Relaxed structures: F-43m BeTe(100) on Fm-3m NdN(100)

8 cells of BeTe(100) on 9 of NdN(100), with [001] along [011]; the film is strained by −3.3% and −3.3% in the plane and +2.8% along its normal. The learned potential PET-MAD placed the film on the substrate, for up to three pairs of terminations. DFT then relaxed up to 6 Å on each side of the interface, with the rest of the substrate held and the rest of the film rigid, and the same atoms of each slab alone.

The interface (56 Be, 81 N, 81 Nd and 56 Te atoms), relaxed in r2SCAN+rVV10:
274
Lattice="10.913 0 0 0 10.913 0 0 0 56" pbc="T T F"
Nd 0.002 0.001 7.287
Nd 3.639 0.001 7.287
Nd 7.277 0.001 7.287
Nd 0.002 3.639 7.287
Nd 3.639 3.639 7.287
Nd 7.277 3.639 7.287
Nd 0.002 7.277 7.287
Nd 3.639 7.277 7.287
Nd 7.277 7.277 7.287
N 1.816 1.813 7.405
N 5.454 1.813 7.405
N 9.092 1.813 7.405
N 1.816 5.45 7.405
N 5.454 5.45 7.405
N 9.092 5.45 7.405
N 1.816 9.088 7.405
N 5.454 9.088 7.405
N 9.092 9.088 7.405
N 3.636 0.002 9.781
N 7.274 0.002 9.781
N 10.911 0.002 9.781
N 3.636 3.64 9.781
N 7.274 3.64 9.781
N 10.911 3.64 9.781
N 3.636 7.277 9.781
N 7.274 7.277 9.781
N 10.911 7.277 9.781
Nd 1.82 1.819 9.882
Nd 5.458 1.819 9.882
Nd 9.095 1.819 9.882
Nd 1.82 5.456 9.882
Nd 5.458 5.456 9.882
Nd 9.095 5.456 9.882
Nd 1.82 9.094 9.882
Nd 5.458 9.094 9.882
Nd 9.095 9.094 9.882
Nd 0 0 12.543
Nd 3.638 0 12.543
Nd 7.275 0 12.543
N 1.819 1.819 12.543
N 5.457 1.819 12.543
N 9.094 1.819 12.543
Nd 0 3.638 12.543
Nd 3.638 3.638 12.543
Nd 7.275 3.638 12.543
N 1.819 5.457 12.543
N 5.457 5.457 12.543
N 9.094 5.457 12.543
Nd 0 7.275 12.543
Nd 3.638 7.275 12.543
Nd 7.275 7.275 12.543
N 1.819 9.094 12.543
N 5.457 9.094 12.543
N 9.094 9.094 12.543
N 0 0 15.115
N 3.638 0 15.115
N 7.275 0 15.115
Nd 1.819 1.819 15.115
Nd 5.457 1.819 15.115
Nd 9.094 1.819 15.115
N 0 3.638 15.115
N 3.638 3.638 15.115
N 7.275 3.638 15.115
Nd 1.819 5.457 15.115
Nd 5.457 5.457 15.115
Nd 9.094 5.457 15.115
N 0 7.275 15.115
N 3.638 7.275 15.115
N 7.275 7.275 15.115
Nd 1.819 9.094 15.115
Nd 5.457 9.094 15.115
Nd 9.094 9.094 15.115
Nd 0 0 17.687
Nd 3.638 0 17.687
Nd 7.275 0 17.687
N 1.819 1.819 17.687
N 5.457 1.819 17.687
N 9.094 1.819 17.687
Nd 0 3.638 17.687
Nd 3.638 3.638 17.687
Nd 7.275 3.638 17.687
N 1.819 5.457 17.687
N 5.457 5.457 17.687
N 9.094 5.457 17.687
Nd 0 7.275 17.687
Nd 3.638 7.275 17.687
Nd 7.275 7.275 17.687
N 1.819 9.094 17.687
N 5.457 9.094 17.687
N 9.094 9.094 17.687
N 0 0 20.26
N 3.638 0 20.26
N 7.275 0 20.26
Nd 1.819 1.819 20.26
Nd 5.457 1.819 20.26
Nd 9.094 1.819 20.26
N 0 3.638 20.26
N 3.638 3.638 20.26
N 7.275 3.638 20.26
Nd 1.819 5.457 20.26
Nd 5.457 5.457 20.26
Nd 9.094 5.457 20.26
N 0 7.275 20.26
N 3.638 7.275 20.26
N 7.275 7.275 20.26
Nd 1.819 9.094 20.26
Nd 5.457 9.094 20.26
Nd 9.094 9.094 20.26
Nd 0 0 22.832
Nd 3.638 0 22.832
Nd 7.275 0 22.832
N 1.819 1.819 22.832
N 5.457 1.819 22.832
N 9.094 1.819 22.832
Nd 0 3.638 22.832
Nd 3.638 3.638 22.832
Nd 7.275 3.638 22.832
N 1.819 5.457 22.832
N 5.457 5.457 22.832
N 9.094 5.457 22.832
Nd 0 7.275 22.832
Nd 3.638 7.275 22.832
Nd 7.275 7.275 22.832
N 1.819 9.094 22.832
N 5.457 9.094 22.832
N 9.094 9.094 22.832
Nd 9.092 5.458 25.317
Nd 5.457 1.822 25.436
Nd 9.112 1.822 25.383
N 7.259 3.628 25.382
Nd 1.815 5.438 25.382
Nd 5.461 5.478 25.386
N 0.01 7.291 25.382
Nd 1.815 9.093 25.436
Nd 9.073 9.089 25.386
N 0.047 0.018 25.497
Nd 1.824 1.813 25.479
N 0.016 3.622 25.498
N 3.62 3.591 25.498
N 3.651 7.33 25.491
N 7.259 7.293 25.504
Nd 5.448 9.103 25.48
N 7.221 10.9 25.492
N 3.634 0.004 25.714
N 9.07 1.817 27.748
N 1.82 5.48 27.748
N 9.093 5.458 27.685
Nd 7.344 3.703 27.837
N 5.439 5.448 27.753
Nd 10.848 7.206 27.837
N 9.101 9.111 27.753
Nd 10.772 0.02 27.996
Nd 3.618 3.779 27.996
Nd 10.801 3.751 27.979
Nd 3.654 7.146 27.992
Nd 7.389 7.162 27.991
Nd 7.404 10.897 27.993
N 5.554 1.925 28.101
N 1.713 8.997 28.1
Nd 3.63 0.007 28.192
N 1.838 1.799 28.226
N 5.421 9.129 28.218
Be 5.762 2.147 29.62
Be 1.492 8.789 29.618
Be 1.544 2.092 29.758
Be 5.703 8.846 29.752
Te 10.482 1.289 31.013
Te 7.532 3.968 30.965
Te 2.346 4.067 31.013
Te 4.858 6.91 31.025
Te 10.579 7.014 30.965
Te 7.638 9.69 31.025
Te 4.777 1.214 31.419
Te 2.42 9.77 31.421
Be 9.049 2.735 32.409
Be 0.899 5.498 32.41
Be 6.3 5.478 32.417
Be 9.07 8.248 32.417
Be 0.831 0.124 32.673
Be 3.51 2.802 32.673
Be 3.688 8.184 32.676
Be 6.363 10.86 32.675
Te 10.405 4.142 33.883
Te 7.709 6.84 33.885
Te 7.732 1.41 33.991
Te 4.971 4.167 33.994
Te 2.225 6.814 33.991
Te 10.38 9.575 33.996
Te 2.199 1.435 34.126
Te 4.999 9.548 34.13
Be 6.335 2.771 35.426
Be 9.056 5.491 35.387
Be 0.863 8.211 35.426
Be 3.598 0.036 35.486
Be 9.054 0.036 35.453
Be 0.811 2.822 35.456
Be 3.598 5.492 35.453
Be 6.387 8.16 35.457
Te 4.963 1.399 36.89
Te 10.42 1.399 36.89
Te 2.235 4.127 36.89
Te 7.691 4.127 36.89
Te 4.963 6.855 36.89
Te 10.42 6.855 36.89
Te 2.235 9.584 36.89
Te 7.691 9.584 36.89
Be 0.871 0.035 38.34
Be 6.327 0.035 38.34
Be 3.599 2.763 38.34
Be 9.056 2.763 38.34
Be 0.871 5.491 38.34
Be 6.327 5.491 38.34
Be 3.599 8.22 38.34
Be 9.056 8.22 38.34
Te 2.235 1.399 39.79
Te 7.691 1.399 39.79
Te 4.963 4.127 39.79
Te 10.42 4.127 39.79
Te 2.235 6.855 39.79
Te 7.691 6.855 39.79
Te 4.963 9.584 39.79
Te 10.42 9.584 39.79
Be 3.599 0.035 41.241
Be 9.056 0.035 41.241
Be 0.871 2.763 41.241
Be 6.327 2.763 41.241
Be 3.599 5.491 41.241
Be 9.056 5.491 41.241
Be 0.871 8.22 41.241
Be 6.327 8.22 41.241
Te 4.963 1.399 42.691
Te 10.42 1.399 42.691
Te 2.235 4.127 42.691
Te 7.691 4.127 42.691
Te 4.963 6.855 42.691
Te 10.42 6.855 42.691
Te 2.235 9.584 42.691
Te 7.691 9.584 42.691
Be 0.871 0.035 44.142
Be 6.327 0.035 44.142
Be 3.599 2.763 44.142
Be 9.056 2.763 44.142
Be 0.871 5.491 44.142
Be 6.327 5.491 44.142
Be 3.599 8.22 44.142
Be 9.056 8.22 44.142
Te 2.241 1.413 45.569
Te 7.698 1.413 45.569
Te 4.941 4.108 45.618
Te 10.398 4.108 45.618
Te 2.241 6.869 45.569
Te 7.698 6.869 45.569
Te 4.941 9.564 45.618
Te 10.398 9.564 45.618
Be 3.589 0.105 47.127
Be 9.045 0.105 47.127
Be 0.938 2.76 47.13
Be 6.394 2.76 47.13
Be 3.589 5.562 47.127
Be 9.045 5.562 47.127
Be 0.938 8.216 47.13
Be 6.394 8.216 47.13
Be 3.841 3.01 47.735
Be 9.298 3.01 47.735
Be 3.841 8.466 47.735
Be 9.298 8.466 47.735
Te 5.092 1.329 48.59
Te 10.549 1.329 48.59
Te 2.162 4.264 48.591
Te 7.618 4.264 48.591
Te 5.092 6.786 48.59
Te 10.549 6.786 48.59
Te 2.162 9.72 48.591
Te 7.618 9.72 48.591

The strained slab of F-43m BeTe(100) alone (56 Be and 56 Te atoms), relaxed in r2SCAN+rVV10:
112
Lattice="10.913 0 0 0 10.913 0 0 0 30.72" pbc="T T F"
Te 4.865 1.267 6.57
Te 10.323 1.267 6.569
Te 2.364 4.223 6.567
Te 7.821 4.224 6.569
Te 4.867 6.727 6.568
Te 10.324 6.725 6.57
Te 2.362 9.677 6.568
Te 7.819 9.679 6.568
Be 1.129 2.504 7.277
Be 6.593 2.496 7.268
Be 1.13 7.958 7.286
Be 6.579 7.967 7.289
Be 3.65 2.784 8.05
Be 9.108 2.783 8.049
Be 0.847 5.435 8.049
Be 6.303 5.437 8.049
Be 3.65 8.239 8.049
Be 9.107 8.24 8.048
Be 0.848 10.891 8.05
Be 6.304 10.892 8.05
Te 2.207 1.422 9.553
Te 7.664 1.424 9.553
Te 4.956 4.131 9.587
Te 10.413 4.13 9.589
Te 2.207 6.878 9.554
Te 7.664 6.88 9.553
Te 4.956 9.586 9.589
Te 10.413 9.586 9.589
Be 3.595 0.036 11.011
Be 9.051 0.036 11.01
Be 0.853 2.777 11.019
Be 6.308 2.778 11.018
Be 3.596 5.491 11.01
Be 9.052 5.492 11.011
Be 0.853 8.234 11.019
Be 6.309 8.234 11.019
Te 4.944 1.414 12.456
Te 10.401 1.414 12.456
Te 2.216 4.143 12.456
Te 7.672 4.143 12.456
Te 4.944 6.871 12.456
Te 10.401 6.871 12.456
Te 2.216 9.599 12.456
Te 7.672 9.599 12.456
Be 0.852 0.05 13.906
Be 6.308 0.05 13.906
Be 3.58 2.779 13.906
Be 9.037 2.779 13.906
Be 0.852 5.507 13.906
Be 6.308 5.507 13.906
Be 3.58 8.235 13.906
Be 9.037 8.235 13.906
Te 2.216 1.414 15.357
Te 7.672 1.414 15.357
Te 4.944 4.143 15.357
Te 10.401 4.143 15.357
Te 2.216 6.871 15.357
Te 7.672 6.871 15.357
Te 4.944 9.599 15.357
Te 10.401 9.599 15.357
Be 3.58 0.05 16.807
Be 9.037 0.05 16.807
Be 0.852 2.779 16.807
Be 6.308 2.779 16.807
Be 3.58 5.507 16.807
Be 9.037 5.507 16.807
Be 0.852 8.235 16.807
Be 6.308 8.235 16.807
Te 4.944 1.414 18.257
Te 10.401 1.414 18.257
Te 2.216 4.143 18.257
Te 7.672 4.143 18.257
Te 4.944 6.871 18.257
Te 10.401 6.871 18.257
Te 2.216 9.599 18.257
Te 7.672 9.599 18.257
Be 0.852 0.05 19.708
Be 6.308 0.05 19.708
Be 3.58 2.779 19.708
Be 9.037 2.779 19.708
Be 0.852 5.507 19.708
Be 6.308 5.507 19.708
Be 3.58 8.235 19.708
Be 9.037 8.235 19.708
Te 2.222 1.428 21.136
Te 7.679 1.428 21.136
Te 2.222 6.885 21.136
Te 7.679 6.885 21.136
Te 4.922 4.123 21.184
Te 10.378 4.123 21.184
Te 4.922 9.58 21.184
Te 10.378 9.58 21.184
Be 3.57 0.121 22.693
Be 9.026 0.121 22.693
Be 0.918 2.775 22.696
Be 6.375 2.775 22.696
Be 3.57 5.577 22.693
Be 9.026 5.577 22.693
Be 0.918 8.232 22.696
Be 6.375 8.232 22.696
Be 3.822 3.025 23.301
Be 9.279 3.025 23.301
Be 3.822 8.482 23.301
Be 9.279 8.482 23.301
Te 5.073 1.345 24.157
Te 10.53 1.345 24.157
Te 2.143 4.279 24.158
Te 7.599 4.279 24.158
Te 5.073 6.801 24.157
Te 10.53 6.801 24.157
Te 2.143 9.736 24.158
Te 7.599 9.736 24.158

The interface (56 Be, 81 N, 81 Nd and 56 Te atoms), relaxed in r2SCAN+rVV10:
274
Lattice="10.913 0 0 0 10.913 0 0 0 60.48" pbc="T T F"
Nd 0.002 0.001 7.927
Nd 3.639 0.001 7.927
Nd 7.277 0.001 7.927
Nd 0.002 3.639 7.927
Nd 3.639 3.639 7.927
Nd 7.277 3.639 7.927
Nd 0.002 7.277 7.927
Nd 3.639 7.277 7.927
Nd 7.277 7.277 7.927
N 1.816 1.813 8.045
N 5.454 1.813 8.045
N 9.092 1.813 8.045
N 1.816 5.45 8.045
N 5.454 5.45 8.045
N 9.092 5.45 8.045
N 1.816 9.088 8.045
N 5.454 9.088 8.045
N 9.092 9.088 8.045
N 3.636 0.002 10.421
N 7.274 0.002 10.421
N 10.911 0.002 10.421
N 3.636 3.64 10.421
N 7.274 3.64 10.421
N 10.911 3.64 10.421
N 3.636 7.277 10.421
N 7.274 7.277 10.421
N 10.911 7.277 10.421
Nd 1.82 1.819 10.523
Nd 5.458 1.819 10.523
Nd 9.095 1.819 10.523
Nd 1.82 5.456 10.523
Nd 5.458 5.456 10.523
Nd 9.095 5.456 10.523
Nd 1.82 9.094 10.523
Nd 5.458 9.094 10.523
Nd 9.095 9.094 10.523
Nd 0 0 13.184
Nd 3.638 0 13.184
Nd 7.275 0 13.184
N 1.819 1.819 13.184
N 5.457 1.819 13.184
N 9.094 1.819 13.184
Nd 0 3.638 13.184
Nd 3.638 3.638 13.184
Nd 7.275 3.638 13.184
N 1.819 5.457 13.184
N 5.457 5.457 13.184
N 9.094 5.457 13.184
Nd 0 7.275 13.184
Nd 3.638 7.275 13.184
Nd 7.275 7.275 13.184
N 1.819 9.094 13.184
N 5.457 9.094 13.184
N 9.094 9.094 13.184
N 0 0 15.756
N 3.638 0 15.756
N 7.275 0 15.756
Nd 1.819 1.819 15.756
Nd 5.457 1.819 15.756
Nd 9.094 1.819 15.756
N 0 3.638 15.756
N 3.638 3.638 15.756
N 7.275 3.638 15.756
Nd 1.819 5.457 15.756
Nd 5.457 5.457 15.756
Nd 9.094 5.457 15.756
N 0 7.275 15.756
N 3.638 7.275 15.756
N 7.275 7.275 15.756
Nd 1.819 9.094 15.756
Nd 5.457 9.094 15.756
Nd 9.094 9.094 15.756
Nd 0 0 18.328
Nd 3.638 0 18.328
Nd 7.275 0 18.328
N 1.819 1.819 18.328
N 5.457 1.819 18.328
N 9.094 1.819 18.328
Nd 0 3.638 18.328
Nd 3.638 3.638 18.328
Nd 7.275 3.638 18.328
N 1.819 5.457 18.328
N 5.457 5.457 18.328
N 9.094 5.457 18.328
Nd 0 7.275 18.328
Nd 3.638 7.275 18.328
Nd 7.275 7.275 18.328
N 1.819 9.094 18.328
N 5.457 9.094 18.328
N 9.094 9.094 18.328
N 0 0 20.9
N 3.638 0 20.9
N 7.275 0 20.9
Nd 1.819 1.819 20.9
Nd 5.457 1.819 20.9
Nd 9.094 1.819 20.9
N 0 3.638 20.9
N 3.638 3.638 20.9
N 7.275 3.638 20.9
Nd 1.819 5.457 20.9
Nd 5.457 5.457 20.9
Nd 9.094 5.457 20.9
N 0 7.275 20.9
N 3.638 7.275 20.9
N 7.275 7.275 20.9
Nd 1.819 9.094 20.9
Nd 5.457 9.094 20.9
Nd 9.094 9.094 20.9
Nd 0 0 23.472
Nd 3.638 0 23.472
Nd 7.275 0 23.472
N 1.819 1.819 23.472
N 5.457 1.819 23.472
N 9.094 1.819 23.472
Nd 0 3.638 23.472
Nd 3.638 3.638 23.472
Nd 7.275 3.638 23.472
N 1.819 5.457 23.472
N 5.457 5.457 23.472
N 9.094 5.457 23.472
Nd 0 7.275 23.472
Nd 3.638 7.275 23.472
Nd 7.275 7.275 23.472
N 1.819 9.094 23.472
N 5.457 9.094 23.472
N 9.094 9.094 23.472
N 0.002 0.001 26.104
Nd 1.819 1.817 26.064
Nd 5.462 1.818 26.074
Nd 9.088 1.815 26.074
N -0.001 3.638 26.113
N 3.636 3.635 26.105
N 7.277 3.637 26.107
Nd 1.821 5.461 26.074
Nd 5.455 5.453 26.072
Nd 9.093 5.456 26.071
N 0 7.273 26.107
N 3.639 7.277 26.105
N 7.276 7.275 26.086
Nd 1.817 9.087 26.075
Nd 5.457 9.091 26.071
Nd 9.096 9.094 26.072
N 3.639 10.911 26.113
N 7.274 10.912 26.105
N 1.818 1.823 28.441
N 5.444 1.831 28.46
N 9.108 1.82 28.46
N 1.823 5.449 28.459
N 5.444 5.45 28.467
N 9.099 5.458 28.473
N 1.815 9.112 28.461
N 5.453 9.102 28.474
N 9.103 9.111 28.468
Nd 3.643 3.639 28.602
Nd 7.278 3.637 28.619
Nd 10.909 3.638 28.588
Nd 3.642 7.274 28.619
Nd 7.276 7.272 28.589
Nd 10.911 7.268 28.619
Nd 3.641 10.906 28.591
Nd 7.273 10.905 28.619
Nd 10.909 10.905 28.604
Te 1.829 1.774 31.626
Te 7.286 1.778 31.772
Te 1.827 7.223 31.772
Te 7.283 7.21 31.892
Be 8.285 0.808 33.607
Be 2.712 0.88 33.598
Be 0.94 2.652 33.599
Be 6.278 2.728 33.61
Be 2.787 6.219 33.608
Be 0.868 8.226 33.61
Be 6.253 8.251 33.646
Be 8.317 6.186 33.651
Te 4.53 1.762 34.888
Te 10.035 1.766 34.888
Te 1.826 4.469 34.887
Te 7.279 4.468 34.91
Te 4.532 7.218 34.906
Te 10.037 7.225 34.907
Te 1.831 9.975 34.888
Te 7.287 9.974 34.903
Be 0.439 0.376 36.365
Be 5.888 0.388 36.361
Be 8.68 3.14 36.363
Be 3.215 3.153 36.365
Be 0.452 5.824 36.362
Be 5.895 5.834 36.362
Be 3.203 8.617 36.362
Be 8.671 8.609 36.361
Te 1.827 1.764 37.789
Te 7.284 1.763 37.786
Te 4.556 4.493 37.825
Te 10.014 4.491 37.822
Te 1.827 7.22 37.787
Te 7.284 7.221 37.783
Te 4.555 9.95 37.822
Te 10.012 9.948 37.824
Be 3.192 0.4 39.248
Be 8.648 0.4 39.248
Be 0.463 3.128 39.248
Be 5.92 3.128 39.248
Be 3.192 5.856 39.248
Be 8.648 5.856 39.248
Be 0.463 8.585 39.248
Be 5.92 8.585 39.248
Te 4.556 1.764 40.698
Te 10.012 1.764 40.698
Te 1.827 4.492 40.698
Te 7.284 4.492 40.698
Te 4.556 7.221 40.698
Te 10.012 7.221 40.698
Te 1.827 9.949 40.698
Te 7.284 9.949 40.698
Be 0.463 0.4 42.148
Be 5.92 0.4 42.148
Be 3.192 3.128 42.148
Be 8.648 3.128 42.148
Be 0.463 5.856 42.148
Be 5.92 5.856 42.148
Be 3.192 8.585 42.148
Be 8.648 8.585 42.148
Te 1.827 1.764 43.599
Te 7.284 1.764 43.599
Te 4.556 4.492 43.599
Te 10.012 4.492 43.599
Te 1.827 7.221 43.599
Te 7.284 7.221 43.599
Te 4.556 9.949 43.599
Te 10.012 9.949 43.599
Be 3.192 0.4 45.049
Be 8.648 0.4 45.049
Be 0.463 3.128 45.049
Be 5.92 3.128 45.049
Be 3.192 5.856 45.049
Be 8.648 5.856 45.049
Be 0.463 8.585 45.049
Be 5.92 8.585 45.049
Te 4.556 1.764 46.5
Te 10.012 1.764 46.5
Te 1.827 4.492 46.5
Te 7.284 4.492 46.5
Te 4.556 7.221 46.5
Te 10.012 7.221 46.5
Te 1.827 9.949 46.5
Te 7.284 9.949 46.5
Be 0.482 0.379 47.945
Be 5.939 0.379 47.945
Be 3.169 3.148 47.945
Be 8.625 3.148 47.945
Be 0.482 5.835 47.945
Be 5.939 5.835 47.945
Be 3.169 8.605 47.945
Be 8.625 8.605 47.945
Te 1.826 1.763 49.407
Te 7.283 1.763 49.407
Te 4.553 4.492 49.406
Te 10.009 4.492 49.406
Te 1.826 7.22 49.407
Te 7.283 7.22 49.407
Te 4.553 9.948 49.406
Te 10.009 9.948 49.406
Be 3.558 0.768 50.715
Be 9.014 0.768 50.715
Be 0.089 2.758 50.712
Be 5.546 2.758 50.712
Be 3.558 6.225 50.715
Be 9.014 6.225 50.715
Be 0.089 8.215 50.712
Be 5.546 8.215 50.712
Te 4.543 1.772 52.498
Te 10 1.772 52.498
Te 4.543 7.229 52.498
Te 10 7.229 52.498

The strained slab of F-43m BeTe(100) alone (56 Be and 56 Te atoms), relaxed in r2SCAN+rVV10:
112
Lattice="10.913 0 0 0 10.913 0 0 0 34.56" pbc="T T F"
Te 1.826 1.759 6.927
Te 7.283 1.759 6.927
Te 1.826 7.216 6.927
Te 7.283 7.216 6.927
Be 2.833 0.755 8.701
Be 8.289 0.755 8.701
Be 0.822 2.766 8.7
Be 6.278 2.766 8.7
Be 2.832 6.212 8.701
Be 8.289 6.212 8.701
Be 0.822 8.223 8.7
Be 6.278 8.223 8.7
Te 4.555 1.76 10.029
Te 10.012 1.761 10.029
Te 1.827 4.488 10.029
Te 7.283 4.489 10.029
Te 4.555 7.217 10.029
Te 10.012 7.217 10.029
Te 1.827 9.945 10.029
Te 7.283 9.945 10.029
Be 0.443 0.377 11.494
Be 5.9 0.377 11.494
Be 3.209 3.143 11.494
Be 8.666 3.143 11.494
Be 0.443 5.833 11.494
Be 5.9 5.833 11.494
Be 3.209 8.599 11.494
Be 8.666 8.599 11.494
Te 1.825 1.76 12.919
Te 7.282 1.76 12.919
Te 4.554 4.488 12.945
Te 10.011 4.488 12.945
Te 1.825 7.216 12.919
Te 7.282 7.216 12.919
Te 4.554 9.945 12.945
Te 10.011 9.945 12.945
Be 3.189 0.395 14.374
Be 8.645 0.395 14.374
Be 0.46 3.123 14.374
Be 5.917 3.123 14.374
Be 3.189 5.851 14.374
Be 8.645 5.851 14.374
Be 0.46 8.579 14.374
Be 5.917 8.579 14.374
Te 4.553 1.759 15.824
Te 10.009 1.759 15.824
Te 1.825 4.487 15.824
Te 7.281 4.487 15.824
Te 4.553 7.215 15.824
Te 10.009 7.215 15.824
Te 1.825 9.944 15.824
Te 7.281 9.944 15.824
Be 0.46 0.395 17.274
Be 5.917 0.395 17.274
Be 3.189 3.123 17.274
Be 8.645 3.123 17.274
Be 0.46 5.851 17.274
Be 5.917 5.851 17.274
Be 3.189 8.579 17.274
Be 8.645 8.579 17.274
Te 1.825 1.759 18.725
Te 7.281 1.759 18.725
Te 4.553 4.487 18.725
Te 10.009 4.487 18.725
Te 1.825 7.215 18.725
Te 7.281 7.215 18.725
Te 4.553 9.944 18.725
Te 10.009 9.944 18.725
Be 3.189 0.395 20.175
Be 8.645 0.395 20.175
Be 0.46 3.123 20.175
Be 5.917 3.123 20.175
Be 3.189 5.851 20.175
Be 8.645 5.851 20.175
Be 0.46 8.579 20.175
Be 5.917 8.579 20.175
Te 4.553 1.759 21.626
Te 10.009 1.759 21.626
Te 1.825 4.487 21.626
Te 7.281 4.487 21.626
Te 4.553 7.215 21.626
Te 10.009 7.215 21.626
Te 1.825 9.944 21.626
Te 7.281 9.944 21.626
Be 0.48 0.374 23.071
Be 5.936 0.374 23.071
Be 3.166 3.143 23.071
Be 8.622 3.143 23.071
Be 0.48 5.83 23.071
Be 5.936 5.83 23.071
Be 3.166 8.6 23.071
Be 8.622 8.6 23.071
Te 1.823 1.758 24.532
Te 7.28 1.758 24.532
Te 4.55 4.487 24.532
Te 10.006 4.487 24.532
Te 1.823 7.214 24.532
Te 7.28 7.214 24.532
Te 4.55 9.943 24.532
Te 10.006 9.943 24.532
Be 3.555 0.763 25.841
Be 9.011 0.763 25.841
Be 0.087 2.753 25.838
Be 5.543 2.753 25.838
Be 3.555 6.219 25.841
Be 9.011 6.219 25.841
Be 0.087 8.209 25.838
Be 5.543 8.209 25.838
Te 4.54 1.767 27.624
Te 9.997 1.767 27.624
Te 4.54 7.223 27.624
Te 9.997 7.223 27.624
